Relaxed point defects in K2MgGeTe4 (I-42m)

Each is one defect in a periodic cell, named by the atoms that it adds and removes. Nearby atoms may have rearranged, and its site needn't be the most stable one. Unless it was free, the lattice is the bulk crystal's, which may come from another functional.

One Te vacancy (Ge6K12Mg6Te23, charge +2), loosely relaxed in r2SCAN+rVV10:
47
Lattice="-8.5438 8.5438 0 8.5438 8.5438 0 4.2719 4.2719 -10.6963" pbc="T T T"
K 8.368 12.863 -10.68
K 4.329 16.907 -10.672
Ge 0.047 17.128 -10.591
Te 1.498 7.106 -9.125
Te -1.433 10.035 -9.123
Te 7.076 9.968 -9.001
Te 1.422 15.613 -8.995
Te 2.824 11.367 -8.773
Te 5.716 14.251 -8.833
Te 2.73 19.809 -8.632
Mg 0 8.535 -7.201
Ge 4.285 12.821 -7.172
Mg 8.538 8.538 -7.071
K 4.263 8.57 -7.144
K 0.029 12.796 -7.136
K 8.458 12.908 -7.135
K 4.365 16.992 -7.129
Ge -4.685 12.389 -6.658
Te 5.731 11.376 -5.551
Te 2.839 14.268 -5.55
Te 2.817 5.772 -5.426
Te -2.776 11.349 -5.399
Te 1.468 9.994 -5.289
Te -1.428 7.11 -5.201
Te 1.485 18.568 -5.223
Te -1.441 15.637 -5.103
K -0.024 4.282 -3.585
K -4.257 8.517 -3.58
Ge 0.039 8.577 -3.625
Mg 4.294 12.83 -3.612
K 4.323 8.708 -3.546
K 0.174 12.858 -3.541
Ge 0.055 17.139 -3.543
Mg 4.409 4.423 -3.449
Te 1.492 7.129 -2.016
Te -1.412 10.035 -2.018
Te 7.139 10.052 -1.917
Te 1.512 15.687 -1.911
Te -2.783 5.756 -1.715
Te 2.929 2.933 -1.61
Te 2.869 11.41 -1.62
Te -2.699 14.371 -1.48
Mg 7.86 7.861 -0.449
K 0.028 4.382 -0.084
Mg -0.016 8.525 -0.056
K -4.162 8.57 -0.082
Ge -4.205 4.332 -0.044

One Te vacancy (Ge6K12Mg6Te23, charge +1, atomic moments summing to 0.5 μB), relaxed in r2SCAN+rVV10:
47
Lattice="-8.5438 8.5438 0 8.5438 8.5438 0 4.2719 4.2719 -10.6963" pbc="T T T"
K 8.399 12.84 -10.654
K 4.308 16.941 -10.65
Ge 0.043 17.123 -10.632
Te 1.491 7.113 -9.096
Te -1.424 10.024 -9.092
Te 7.083 9.958 -9.013
Te 1.421 15.62 -9.012
Te 5.724 14.258 -8.789
Te 2.82 11.363 -8.727
Te 2.79 19.874 -8.602
Mg 0.016 8.548 -7.152
Ge 4.314 4.313 -7.082
K 4.259 8.552 -7.108
K 0.015 12.8 -7.105
Ge 4.288 12.824 -7.136
K 8.527 12.882 -7.108
Mg 0.005 17.088 -7.067
K 4.341 17.064 -7.107
Te 2.829 5.758 -5.475
Te -2.785 11.375 -5.476
Te 5.733 11.375 -5.518
Te 2.838 14.27 -5.517
Te -1.427 7.115 -5.173
Te 1.469 10.007 -5.231
Te 1.478 18.556 -5.202
Te -1.459 15.619 -5.131
K 0.011 4.284 -3.577
Mg 4.337 4.336 -3.576
K -4.251 8.557 -3.575
Ge 0.034 8.574 -3.577
Mg 4.275 12.813 -3.582
Ge 0.036 17.119 -3.574
K 4.277 8.621 -3.549
K 0.082 12.811 -3.547
Te 1.47 7.117 -1.951
Te -1.424 10.012 -1.953
Te 7.108 10.012 -1.939
Te 1.475 15.653 -1.937
Te -2.794 5.745 -1.695
Te 2.902 2.902 -1.609
Te 2.854 11.392 -1.596
Te -2.752 14.328 -1.581
Mg -0.768 16.315 -0.471
K 0.016 4.339 -0.063
K -4.205 8.553 -0.061
Ge -4.216 4.32 -0.02
Mg -0.016 8.525 -0.007

One Mg vacancy (Ge6K12Mg5Te24, charge -2), relaxed in r2SCAN+rVV10:
47
Lattice="-8.5438 8.5438 0 8.5438 8.5438 0 4.2719 4.2719 -10.6963" pbc="T T T"
Ge 0.015 8.552 -10.585
Mg 4.243 12.796 -10.637
Te 7.111 10.008 -9.2
Te 1.46 15.643 -9.197
Te 1.445 7.102 -8.942
Te -1.441 9.983 -8.945
Te 5.719 14.272 -8.79
Te 2.795 11.354 -8.713
Te -2.79 14.291 -8.719
Te 11.297 11.299 -8.583
Ge 4.283 4.285 -7.218
Mg 8.498 8.498 -7.22
K 4.331 8.567 -7.132
Ge 4.267 12.835 -7.095
K 8.477 12.8 -7.122
K 0.022 12.883 -7.126
K 4.241 17.016 -7.121
Mg -0.024 8.518 -7.034
Te 2.826 5.739 -5.545
Te -2.811 11.368 -5.546
Te 5.698 11.381 -5.427
Te 2.828 14.251 -5.389
Te 9.961 9.96 -5.333
Te 7.086 7.093 -5.241
Te 1.451 9.991 -5.163
Te -1.465 7.077 -5.077
Mg 4.262 4.265 -3.665
K 0.082 4.261 -3.593
K 4.261 8.526 -3.58
K -4.281 8.635 -3.597
Ge 8.552 8.555 -3.595
K -0.031 12.791 -3.585
Ge 0.011 8.557 -3.495
Mg 4.268 12.789 -3.462
Te 1.523 15.59 -2.156
Te 7.059 10.064 -2.133
Te 1.45 7.104 -1.873
Te -1.449 9.995 -1.876
Te 5.737 5.738 -1.79
Te 2.831 2.84 -1.693
Te -2.818 5.718 -1.551
Te 2.817 11.357 -1.483
Ge -4.234 12.849 -0.12
K -0.028 3.998 -0.007
K -4.557 8.506 -0.019
K 4.619 8.566 -0.014
K 0.027 13.171 -0.018

One Mg vacancy (Ge6K12Mg5Te24, charge -1, atomic moments summing to 0.6 μB), relaxed in r2SCAN+rVV10:
47
Lattice="-8.5438 8.5438 0 8.5438 8.5438 0 4.2719 4.2719 -10.6963" pbc="T T T"
Ge 0.011 8.555 -10.608
Mg 4.246 12.795 -10.648
Te 7.108 10.015 -9.175
Te 1.458 15.641 -9.174
Te 1.449 7.101 -8.981
Te -1.45 9.99 -8.981
Te 5.639 5.645 -8.786
Te 5.709 14.261 -8.774
Te 2.808 11.357 -8.71
Te 2.791 19.875 -8.573
Mg 8.51 8.516 -7.233
Ge 4.273 4.276 -7.088
Mg -0.026 8.521 -7.054
K 4.301 8.573 -7.134
Ge 4.267 12.828 -7.085
K 8.479 12.837 -7.116
K 0.022 12.852 -7.133
K 4.278 17.014 -7.112
Te 2.831 5.754 -5.483
Te -2.796 11.374 -5.486
Te 9.998 10.001 -5.398
Te 5.723 11.384 -5.427
Te 2.833 14.274 -5.401
Te 7.068 7.093 -5.288
Te 1.453 9.994 -5.179
Te -1.463 7.083 -5.082
Ge 8.564 8.564 -3.658
K 0.069 4.262 -3.593
Mg 4.262 4.265 -3.591
K 4.265 8.539 -3.579
K -4.282 8.621 -3.592
K -0.018 12.794 -3.588
Ge 0.017 8.563 -3.509
Mg 4.258 12.789 -3.487
Te 1.488 15.617 -2.178
Te 7.109 10.033 -2.14
Te 1.454 7.108 -1.891
Te -1.444 9.997 -1.892
Te -2.798 14.283 -1.721
Te 2.812 2.822 -1.643
Te -2.833 5.717 -1.579
Te 2.836 11.341 -1.503
Ge 4.297 4.296 -0.089
K -0.047 4.112 -0.019
K -4.466 8.492 -0.027
K 4.533 8.558 -0.004
K 0.027 13.052 -0.012

One Ge vacancy (Ge5K12Mg6Te24, charge -4), relaxed in r2SCAN+rVV10:
47
Lattice="-8.5438 8.5438 0 8.5438 8.5438 0 4.2719 4.2719 -10.6963" pbc="T T T"
Ge 0.044 8.53 -10.584
Mg 4.245 12.796 -10.571
Mg 4.277 4.279 -10.356
Te 7.092 10.011 -9.21
Te 1.463 15.638 -9.221
Te -1.431 9.97 -8.956
Te 1.473 7.07 -8.918
Te -2.632 14.448 -8.935
Te 2.653 19.72 -8.924
Te 5.734 14.262 -8.687
Te 2.801 11.338 -8.613
Mg -0.061 17.019 -7.301
K 8.699 12.762 -7.152
K 4.247 17.231 -7.154
K 4.321 8.391 -7.138
K -0.175 12.833 -7.14
Mg -0.006 8.506 -6.967
Ge 4.281 12.82 -7.047
Te 2.593 5.956 -5.453
Te -2.624 11.155 -5.432
Te 5.719 11.367 -5.413
Te 2.817 14.266 -5.429
Te 1.418 18.494 -5.364
Te -1.452 15.633 -5.221
Te -1.501 7.064 -5.056
Te 1.468 10.021 -5.127
Mg 4.267 4.297 -4.076
K 0.111 4.316 -3.595
K 4.189 8.466 -3.574
K -4.244 8.671 -3.587
K -0.095 12.742 -3.58
Ge 0.014 17.099 -3.596
Ge -0.003 8.557 -3.463
Mg 4.256 12.814 -3.472
Te 2.881 2.899 -1.898
Te 5.698 5.714 -1.94
Te 7.126 9.983 -1.94
Te 1.436 15.67 -1.935
Te 1.419 7.11 -1.773
Te -1.445 9.977 -1.769
Te -2.807 5.722 -1.588
Te 2.828 11.352 -1.528
Ge 4.3 4.308 -0.216
K 0.071 4.121 -0.031
K 4.424 8.484 -0.026
K -4.421 8.613 -0.037
K -0.05 12.96 -0.038

One Ge vacancy (Ge5K12Mg6Te24, charge -2, atomic moments summing to 1.1 μB), relaxed in r2SCAN+rVV10:
47
Lattice="-8.5438 8.5438 0 8.5438 8.5438 0 4.2719 4.2719 -10.6963" pbc="T T T"
Ge 0.018 8.552 -10.664
Mg 4.271 4.275 -10.625
Mg 4.244 12.795 -10.631
Te -1.447 9.991 -9.051
Te 7.105 9.998 -9.101
Te 1.449 15.645 -9.098
Te 1.453 7.091 -9.042
Te 5.78 5.786 -8.929
Te 2.791 19.868 -8.874
Te 2.802 11.342 -8.663
Te 5.734 14.261 -8.748
Mg 8.508 8.509 -7.169
K 4.293 8.389 -7.132
Mg -0.026 8.519 -7.093
K -0.157 12.833 -7.134
Ge 4.285 12.824 -7.103
K 8.676 12.802 -7.135
K 4.266 17.209 -7.14
Te 5.714 11.36 -5.482
Te 2.815 14.259 -5.49
Te 2.718 5.835 -5.399
Te -2.729 11.266 -5.408
Te 1.441 18.521 -5.27
Te 1.446 9.985 -5.207
Te -1.463 15.623 -5.176
Te -1.464 7.074 -5.137
Mg 4.281 4.283 -3.769
K 0.066 4.282 -3.575
K 4.232 8.51 -3.566
K -4.255 8.616 -3.578
Ge 8.553 8.552 -3.592
K -0.033 12.776 -3.572
Ge 0.005 8.545 -3.533
Mg 4.255 12.804 -3.541
Te 7.096 9.991 -1.977
Te 1.45 15.648 -1.973
Te 1.433 7.105 -1.866
Te -1.441 9.977 -1.876
Te 2.859 2.867 -1.697
Te -2.824 14.256 -1.723
Te -2.814 5.717 -1.64
Te 2.818 11.359 -1.573
Ge 4.291 4.29 -0.059
K 0.026 4.215 -0.007
K 4.342 8.51 0
K -4.327 8.57 -0.011
K -0.029 12.885 -0.002

One Ge vacancy (Ge5K12Mg6Te24, charge -3, atomic moments summing to 0.6 μB), relaxed in r2SCAN+rVV10:
47
Lattice="-8.5438 8.5438 0 8.5438 8.5438 0 4.2719 4.2719 -10.6963" pbc="T T T"
Ge 0.03 8.542 -10.611
Mg 4.241 12.792 -10.587
Mg -4.257 12.829 -10.546
Te 7.091 9.984 -9.156
Te 1.46 15.661 -9.165
Te 1.455 7.07 -8.969
Te -1.433 9.976 -8.978
Te -2.659 14.366 -8.961
Te 11.249 11.286 -8.921
Te 5.725 14.268 -8.706
Te 2.809 11.33 -8.621
Mg -0.044 17.038 -7.232
K 4.306 8.368 -7.134
K -0.118 12.84 -7.139
Ge 4.282 12.822 -7.061
K 8.647 12.784 -7.136
K 4.265 17.244 -7.138
Mg -0.011 8.5 -7.001
Te 2.611 5.884 -5.457
Te -2.628 11.234 -5.449
Te 5.712 11.36 -5.436
Te 2.82 14.269 -5.449
Te 9.967 9.97 -5.311
Te -1.454 15.623 -5.205
Te -1.502 7.071 -5.073
Te 1.464 9.994 -5.144
Mg 4.272 4.297 -3.993
K 0.09 4.321 -3.584
K 4.191 8.457 -3.573
K -4.228 8.686 -3.591
K -0.071 12.742 -3.572
Ge 0.009 17.094 -3.603
Ge -0.006 8.549 -3.478
Mg 4.257 12.814 -3.494
Te 7.101 9.977 -1.972
Te 1.449 15.653 -1.973
Te 2.875 2.888 -1.817
Te 5.7 5.71 -1.829
Te 1.413 7.102 -1.794
Te -1.442 9.979 -1.794
Te -2.808 5.721 -1.604
Te 2.824 11.357 -1.544
Ge 4.285 4.292 -0.148
K 0.036 4.16 -0.02
K 4.353 8.512 -0.013
K -4.348 8.569 -0.034
K -0.016 12.925 -0.014

One Ge vacancy (Ge5K12Mg6Te24, charge -1, atomic moments summing to 0.6 μB), loosely relaxed in r2SCAN+rVV10:
47
Lattice="-8.5438 8.5438 0 8.5438 8.5438 0 4.2719 4.2719 -10.6963" pbc="T T T"
Ge 0.018 8.54 -10.679
K 4.108 8.717 -10.675
K 0.176 12.654 -10.683
Mg 12.68 12.679 -10.664
K 8.643 12.753 -10.669
K 4.211 17.175 -10.672
Mg 4.268 12.823 -10.629
Ge 0.027 17.112 -10.611
Te 5.908 5.907 -9.408
Te 1.449 7.094 -9.027
Te -1.439 9.982 -9.048
Te 7.105 10.022 -9.02
Te 1.474 15.642 -9.019
Te 5.746 14.273 -8.743
Te 2.808 19.867 -8.732
Te 2.819 11.363 -8.644
K 4.287 8.464 -7.151
K -0.09 12.823 -7.158
Mg -0.032 8.51 -7.072
Mg 8.533 8.532 -7.12
Ge 4.305 12.844 -7.09
K 8.628 12.822 -7.12
K 4.282 17.146 -7.127
Te 2.622 5.961 -5.523
Te -2.637 11.174 -5.53
Te 5.719 11.36 -5.476
Te 2.816 14.264 -5.483
Te 1.436 9.986 -5.187
Te -1.509 15.576 -5.163
Te 1.426 18.508 -5.207
Te -1.479 7.058 -5.108
Mg 4.766 4.788 -4.459
K 0.098 4.294 -3.567
K -4.255 8.632 -3.569
Ge -0.013 17.071 -3.553
Ge -0.003 8.53 -3.52
K 4.169 8.558 -3.542
K 0.015 12.72 -3.548
Mg 4.185 12.734 -3.547
Te 7.062 9.963 -1.962
Te 1.421 15.609 -1.957
Te -1.449 9.977 -1.867
Te 1.429 7.095 -1.842
Te -2.967 14.113 -1.794
Te -2.856 5.684 -1.73
Te 2.784 11.323 -1.536
Te 2.629 2.635 -1.086

One interstitial Te atom (Ge6K12Mg6Te25, charge -2), loosely relaxed in r2SCAN+rVV10:
49
Lattice="-8.5438 8.5438 0 8.5438 8.5438 0 4.2719 4.2719 -10.6963" pbc="T T T"
K -0.064 12.769 -10.692
Ge 0.027 8.582 -10.631
Mg 4.244 12.673 -10.613
Te 11.011 11.284 -9.646
Te 5.794 5.886 -9.144
Te 7.097 9.959 -9.091
Te 1.449 15.611 -9.132
Te 1.463 7.072 -9.038
Te -1.539 9.951 -9.012
Te 5.787 14.099 -8.754
Te 2.762 11.274 -8.659
Te -4.553 11.265 -7.347
K 4.318 8.494 -7.173
K 8.817 12.672 -7.239
Mg -0.03 16.999 -7.168
Mg -0.006 8.497 -7.088
Ge 4.303 12.703 -7.093
K -0.097 12.773 -7.124
K 4.401 16.637 -7.063
Ge -3.474 13.587 -6.576
Te 5.785 11.306 -5.46
Te 2.829 14.125 -5.457
Te 2.711 5.92 -5.418
Te 1.586 18.466 -5.334
Te 1.437 9.984 -5.181
Te -1.507 15.528 -5.207
Te -1.414 7.029 -5.096
Te -2.525 11.264 -4.971
Mg 4.11 4.233 -3.671
Ge 8.556 8.57 -3.678
K 0.106 4.247 -3.627
K 4.233 8.522 -3.587
K -4.216 8.575 -3.527
Ge 0.007 8.55 -3.477
K 0.079 12.822 -3.476
Mg 4.354 12.765 -3.52
Te 7.058 10.068 -2.089
Te 1.495 15.655 -2.044
Te 1.443 7.056 -1.864
Te 5.616 5.684 -1.845
Te -1.416 9.941 -1.75
Te -5.762 11.323 -1.677
Te -2.791 5.736 -1.637
Te 2.822 11.42 -1.59
Mg 8.572 8.644 -0.175
Ge 4.259 4.262 -0.093
K 4.108 8.627 -0.12
K -0.027 4.255 -0.049
K -0.022 12.835 -0.008

One interstitial Te atom (Ge6K12Mg6Te25, charge -1, atomic moments summing to 0.6 μB), loosely relaxed in r2SCAN+rVV10:
49
Lattice="-8.5438 8.5438 0 8.5438 8.5438 0 4.2719 4.2719 -10.6963" pbc="T T T"
Ge 0.031 8.58 -10.653
K -0.022 12.756 -10.69
Mg 4.227 12.682 -10.644
Te 11.002 11.263 -9.678
Te 1.46 7.073 -9.063
Te 7.103 9.971 -9.087
Te 1.465 15.618 -9.127
Te 5.818 5.852 -9.045
Te -1.523 9.944 -9.034
Te 5.78 14.094 -8.787
Te 2.776 11.278 -8.674
Te -4.662 11.213 -7.356
K 4.318 8.515 -7.165
K 8.81 12.676 -7.246
Mg -0.028 16.999 -7.175
Mg 0.01 8.503 -7.113
Ge 4.311 12.709 -7.108
K -0.054 12.778 -7.116
K 4.422 16.605 -7.082
Ge -3.554 13.482 -6.583
Te 5.795 11.309 -5.486
Te 2.844 14.126 -5.464
Te 2.759 5.919 -5.423
Te 1.555 18.451 -5.315
Te 1.446 9.986 -5.197
Te -1.501 15.545 -5.214
Te -1.389 7.034 -5.12
Te -2.562 11.425 -4.953
Ge 8.543 8.559 -3.651
K 0.082 4.225 -3.621
Mg 4.031 4.266 -3.574
K -4.222 8.567 -3.555
K 4.25 8.55 -3.583
Ge 0.027 8.549 -3.512
Mg 4.359 12.748 -3.535
K 0.126 12.849 -3.469
Te 7.062 10.058 -2.062
Te 1.503 15.667 -2.032
Te 1.441 7.061 -1.891
Te 5.613 5.697 -1.818
Te -1.412 9.946 -1.823
Te -2.79 5.732 -1.646
Te -5.777 11.302 -1.585
Te 2.823 11.419 -1.588
Mg 0.042 0.097 -0.154
Ge 4.272 4.271 -0.055
K 4.093 8.626 -0.12
K -0.034 4.27 -0.027
K -0.014 12.811 -0.013

One interstitial K atom (Ge6K13Mg6Te24, charge +1), loosely relaxed in r2SCAN+rVV10:
49
Lattice="-8.5438 8.5438 0 8.5438 8.5438 0 4.2719 4.2719 -10.6963" pbc="T T T"
Ge 8.518 8.547 -10.662
Mg 4.217 12.764 -10.671
Mg 3.655 4.84 -10.614
Ge 0.189 8.419 -10.566
K -2.755 11.17 -9.678
Te 1.771 6.786 -9.221
Te 7.058 10.008 -9.069
Te 1.386 15.636 -9.005
Te 5.678 5.768 -8.805
Te 5.668 14.251 -8.788
Te 2.79 11.336 -8.706
Te 11.23 11.399 -8.723
Te -0.848 9.304 -8.363
Ge 4.164 4.361 -7.133
Mg 8.456 8.537 -7.124
K 4.382 8.599 -7.124
K 0.018 12.736 -7.054
K 8.396 12.731 -7.123
Ge 4.24 12.821 -7.12
K 4.274 17.005 -7.063
Mg 0.744 7.785 -6.698
Te 2.732 5.79 -5.471
Te -2.953 11.441 -5.514
Te 5.654 11.394 -5.465
Te 2.79 14.254 -5.472
Te 9.936 10.047 -5.298
Te 7.003 7.081 -5.207
Te 1.515 9.973 -5.067
Te -1.485 7.033 -5.032
Ge 8.408 8.67 -3.7
K -4.375 8.558 -3.567
K 0.024 4.292 -3.55
Mg 4.196 4.273 -3.487
Ge 0.014 8.526 -3.51
K 4.224 8.518 -3.529
Mg 4.223 12.813 -3.503
K -0.011 12.865 -3.546
Te 6.905 10.167 -2.195
Te 1.255 15.832 -2.062
Te -1.474 9.982 -1.961
Te 1.45 7.08 -1.888
Te -2.849 5.732 -1.587
Te 5.696 5.715 -1.611
Te 2.779 2.793 -1.544
Te 2.812 11.433 -1.463
K 0.011 4.409 -0.023
K 4.116 8.515 -0.017
K -4.092 8.607 -0.021
K -0.175 12.546 -0.026

One interstitial Mg atom (Ge6K12Mg7Te24, charge +2), relaxed in r2SCAN+rVV10:
49
Lattice="-8.5438 8.5438 0 8.5438 8.5438 0 4.2719 4.2719 -10.6963" pbc="T T T"
Mg 4.239 12.841 -10.604
Te 1.462 7.152 -9.143
Te -1.445 10.062 -9.15
Te 7.092 10.077 -9.136
Te 1.475 15.692 -9.133
Te 5.721 5.769 -8.877
Te 11.376 11.432 -8.797
Te 5.728 14.325 -8.724
Te 2.799 11.393 -8.626
Mg 0.012 8.615 -7.309
Ge 4.292 4.349 -7.213
K 4.359 8.55 -7.174
Mg 8.537 8.598 -7.222
K 8.575 12.845 -7.178
K -0.045 12.959 -7.174
K 4.235 17.172 -7.175
Ge 4.282 12.881 -7.135
Te 2.833 5.787 -5.586
Te -2.817 11.441 -5.582
Te 5.705 11.459 -5.351
Te 2.86 14.305 -5.354
Te 7.106 7.164 -5.257
Te 10 10.054 -5.327
Te -1.364 7.249 -5.208
Te 1.393 9.995 -5.232
Mg 3.19 11.79 -4.088
Mg 5.39 13.989 -4.139
Ge 8.569 8.623 -3.663
K 0.261 4.301 -3.56
Mg 4.261 4.325 -3.63
K 4.298 8.365 -3.552
K -4.307 8.871 -3.552
K -0.235 12.892 -3.556
Ge 0.013 8.631 -3.412
Te 7.102 10.065 -2.054
Te 1.468 15.703 -2.055
Te 1.442 7.153 -1.855
Te -1.454 10.058 -1.842
Te 5.72 5.774 -1.69
Te 2.833 2.899 -1.617
Te -2.725 5.873 -1.51
Te 2.708 11.308 -1.443
Ge -4.264 4.332 -0.067
Mg 8.531 8.585 -0.1
K 0.019 4.276 -0.011
Ge 4.295 4.35 -0.03
K -4.331 8.621 -0.016
K 4.366 8.57 -0.013
K -0.027 12.966 -0.011

One interstitial Mg atom (Ge6K12Mg7Te24, charge +1, atomic moments summing to 0.6 μB), relaxed in r2SCAN+rVV10:
49
Lattice="-8.5438 8.5438 0 8.5438 8.5438 0 4.2719 4.2719 -10.6963" pbc="T T T"
Mg 4.242 12.859 -10.627
Te -1.456 10.068 -9.156
Te 1.463 7.146 -9.147
Te 7.093 10.075 -9.098
Te 1.473 15.687 -9.089
Te 5.724 5.779 -8.853
Te 11.369 11.425 -8.787
Te 5.758 14.351 -8.777
Te 2.786 11.384 -8.687
Mg 0.011 8.621 -7.316
Ge 4.292 4.343 -7.194
K 4.333 8.569 -7.166
Mg 8.535 8.597 -7.194
K -0.03 12.938 -7.167
Ge 4.289 12.886 -7.177
K 8.569 12.86 -7.169
K 4.252 17.167 -7.174
Te 2.837 5.788 -5.56
Te -2.809 11.434 -5.555
Te 5.73 11.433 -5.367
Te 2.835 14.333 -5.369
Te 1.417 10.015 -5.272
Te 10.002 10.058 -5.303
Te -1.382 7.227 -5.248
Te 7.099 7.151 -5.237
Mg 5.372 13.975 -4.19
Mg 3.202 11.805 -4.144
Mg 4.267 4.323 -3.606
Ge 8.568 8.616 -3.634
K 0.238 4.307 -3.546
K 4.292 8.387 -3.542
K -4.299 8.844 -3.549
K -0.213 12.891 -3.542
Ge 0.012 8.63 -3.427
Te 7.098 10.065 -2.023
Te 1.466 15.696 -2.008
Te 1.458 7.142 -1.84
Te -1.477 10.078 -1.839
Te 5.724 5.781 -1.674
Te 2.831 2.887 -1.611
Te -2.723 5.869 -1.56
Te 2.71 11.307 -1.503
Mg 8.532 8.594 -0.077
Ge 4.277 12.874 -0.09
K 0.018 4.298 -0.006
Ge 4.294 4.344 -0.007
K -4.306 8.616 -0.01
K 4.333 8.576 -0.006
K -0.026 12.935 -0.007

One interstitial Ge atom (Ge7K12Mg6Te24, charge +4), relaxed in r2SCAN+rVV10:
49
Lattice="-8.5438 8.5438 0 8.5438 8.5438 0 4.2719 4.2719 -10.6963" pbc="T T T"
Ge 0.069 8.568 -10.689
Ge 8.512 8.869 -10.687
K 8.539 12.859 -10.677
K 4.315 17.114 -10.655
Te 1.511 7.09 -9.11
Te -1.391 10.012 -9.108
Te 7.034 10.168 -8.99
Te 1.407 15.66 -8.974
Te 5.762 14.339 -8.938
Te 2.781 11.442 -8.82
Te -2.915 14.158 -8.788
Te 2.843 19.848 -8.554
Mg 7.27 7.647 -8.025
Ge 4.343 12.875 -7.385
Mg 0.033 8.515 -7.136
K 3.961 8.589 -7.124
K -0.025 12.543 -7.118
K 8.568 12.995 -7.132
K 4.685 17.156 -7.109
Ge -4.235 12.767 -6.939
Ge 1.288 16.095 -6.356
Te 5.656 11.478 -5.613
Te 3.007 14.289 -5.511
Te 1.592 18.5 -5.365
Te 2.9 5.697 -5.341
Te -2.737 11.399 -5.332
Te 1.48 10.02 -5.227
Te -1.114 15.567 -5.22
Te -1.399 7.099 -5.138
Ge 0.047 8.594 -3.572
K 4.256 8.597 -3.563
K 0.034 4.36 -3.547
K -4.167 8.575 -3.509
K 0.174 12.746 -3.479
Mg 4.472 12.595 -3.353
Mg -4.165 12.83 -3.415
Ge 0.164 17.246 -3.445
Te 1.498 7.133 -1.969
Te -1.436 10.056 -1.97
Te 7.112 10.085 -1.989
Te 1.484 15.694 -1.88
Te -2.783 5.754 -1.653
Te 2.835 11.35 -1.535
Te -2.682 14.399 -1.545
Te -5.63 11.439 -1.4
Mg -0.003 8.551 -0.104
K -0.007 4.376 -0.01
Mg 8.34 8.436 -0.01
K -4.246 8.501 -0.012

One interstitial Ge atom (Ge7K12Mg6Te24, charge +2), relaxed in r2SCAN+rVV10:
49
Lattice="-8.5438 8.5438 0 8.5438 8.5438 0 4.2719 4.2719 -10.6963" pbc="T T T"
K 4.262 8.606 -10.691
K 8.488 12.838 -10.691
Ge 8.392 8.726 -10.628
Mg 12.754 12.755 -10.617
K 4.224 17.056 -10.596
Te -1.079 10.062 -9.299
Te 1.57 6.992 -9.182
Te 6.931 10.131 -8.999
Te 1.038 15.549 -8.947
Te 2.75 11.402 -8.755
Te 5.635 14.367 -8.803
Te -2.882 14.193 -8.696
Te 2.858 19.778 -8.561
Mg 0.266 8.495 -7.219
K -3.145 9.015 -7.195
Ge 4.243 12.849 -7.222
K 8.515 12.875 -7.178
Mg 7.893 8.406 -7.071
K 4.144 8.507 -7.114
K -0.162 12.657 -7.078
Ge -4.277 12.796 -6.968
Ge 2.607 16.596 -7.023
Te 5.667 11.415 -5.57
Te 2.672 14.21 -5.553
Te 2.722 5.711 -5.46
Te 1.254 18.297 -5.328
Te -1.292 7.08 -5.213
Te 1.489 10.037 -5.23
Te -2.88 11.507 -5.164
Te 6.891 6.909 -4.979
K -4.281 8.503 -3.665
K 0.031 4.223 -3.575
Ge 0.08 8.568 -3.578
Mg 4.29 12.773 -3.564
K 4.23 8.631 -3.531
K 0.022 12.773 -3.465
Ge -0.094 16.904 -3.476
Mg 4.12 4.432 -3.382
Te -1.442 9.98 -1.987
Te 1.481 7.114 -1.924
Te 7.131 9.97 -1.934
Te 1.445 15.592 -1.859
Te -2.69 5.694 -1.824
Te 2.843 11.372 -1.616
Te 2.772 2.842 -1.456
Te 5.701 5.778 -1.495
Ge -4.053 4.211 -0.156
K -4.174 8.522 -0.171
Mg -0.022 8.528 -0.027

One interstitial Ge atom (Ge7K12Mg6Te24, charge +3, atomic moments summing to 0.6 μB), relaxed in r2SCAN+rVV10:
49
Lattice="-8.5438 8.5438 0 8.5438 8.5438 0 4.2719 4.2719 -10.6963" pbc="T T T"
Ge 0.067 8.565 -10.69
K 8.556 12.849 -10.684
K 4.321 17.122 -10.666
Te 1.497 7.084 -9.097
Te -1.381 10.012 -9.094
Te 7.049 10.118 -9.063
Te 1.418 15.643 -9.054
Te 5.781 14.308 -8.883
Te 2.816 11.422 -8.812
Te -2.875 14.201 -8.796
Te 2.864 19.884 -8.609
Mg 7.339 7.663 -7.941
Ge 4.368 12.83 -7.32
Mg 0.032 8.518 -7.135
K 3.991 8.589 -7.121
K 0.017 12.589 -7.12
K 8.579 12.893 -7.117
K 4.63 17.161 -7.119
Ge -4.229 12.794 -6.989
Ge 1.264 16.211 -6.323
Te 5.688 11.417 -5.563
Te 2.972 14.259 -5.524
Te 2.887 5.713 -5.394
Te -2.732 11.409 -5.387
Te -1.4 7.098 -5.152
Te 1.473 10.018 -5.219
Te -1.255 15.615 -5.148
Te 1.636 18.613 -5.128
Ge 0.044 8.584 -3.566
K 4.259 8.597 -3.554
K 0.014 4.358 -3.537
K -4.148 8.546 -3.501
Mg -4.181 12.836 -3.47
K 0.134 12.775 -3.497
Ge 8.656 8.698 -3.433
Mg 4.416 12.677 -3.418
Te 1.496 7.127 -1.963
Te -1.421 10.049 -1.955
Te 7.086 10.085 -1.939
Te 1.474 15.687 -1.885
Te -2.779 5.748 -1.645
Te 2.841 11.367 -1.556
Te -2.711 14.363 -1.58
Te -5.657 11.405 -1.523
Mg 0.023 8.559 -0.078
K 0.002 4.341 -0.017
Ge 4.253 4.484 -0.032
K -4.251 8.515 -0.019
Mg 8.386 8.465 -0.01
